Relaxed crystal structures

RbTlO (C2/m), relaxed in r2SCAN+rVV10:
{"group": "C2/m", "cell": {"a": 13.407, "b": 3.644, "c": 6.361, "beta": 106.72}, "sites": [["Rb", "4i", 0.1239, 0, 0.3438], ["Tl", "4i", 0.3579, 0, 0.1476], ["O", "4i", 0.2487, 0, 0.7894]]}

RbAgO (I4/mmm), relaxed in r2SCAN+rVV10:
{"group": "I4/mmm", "cell": {"a": 9.95, "c": 5.741}, "sites": [["Rb", "8j", 0.1872, 0.5, 0], ["Ag", "8h", 0.146, 0.146, 0], ["O", "8i", 0.2908, 0, 0]]}

TlOH (P21), relaxed in r2SCAN+rVV10:
{"group": "P2_1", "cell": {"a": 4.599, "b": 3.633, "c": 6.319, "beta": 115.41}, "sites": [["Tl", "2a", 0.1335, 0.25, 0.2997], ["O", "2a", 0.2374, 0.2585, 0.956], ["H", "2a", 0.4321, 0.3939, 0.978]]}

NaTlO (I4/m), relaxed in r2SCAN+rVV10:
{"group": "I4/m", "cell": {"a": 11.761, "c": 3.524}, "sites": [["Na", "8h", 0.539, 0.1733, 0], ["Tl", "8h", 0.1382, 0.1865, 0], ["O", "8h", 0.3439, 0.1607, 0]]}

CsRbO (R3m), relaxed in r2SCAN+rVV10:
{"group": "R3m", "cell": {"a": 4.216, "c": 17.206}, "sites": [["Cs", "3a", 0, 0, 0.2485], ["Rb", "3a", 0, 0, 0.74], ["O", "3a", 0, 0, -0.0007]]}

CsAgO (Cmcm), relaxed in r2SCAN+rVV10:
{"group": "Cmcm", "cell": {"a": 5.764, "b": 10.976, "c": 5.484}, "sites": [["Cs", "4c", 0, 0.3025, 0.25], ["Ag", "4a", 0, 0, 0], ["O", "4c", 0, 0.8613, 0.25]]}

TlOH (P213), relaxed in r2SCAN+rVV10:
{"group": "P2_13", "cell": {"a": 5.747}, "sites": [["Tl", "4a", -0.0172, -0.0172, -0.0172], ["O", "4a", 0.6197, 0.6197, 0.6197], ["H", "4a", 0.5225, 0.5225, 0.5225]]}

CsAuO (I4/mmm), relaxed in r2SCAN+rVV10:
{"group": "I4/mmm", "cell": {"a": 10.089, "c": 6.138}, "sites": [["Cs", "8j", 0.202, 0.5, 0], ["Au", "8h", 0.1468, 0.1468, 0], ["O", "8i", 0.2838, 0, 0]]}
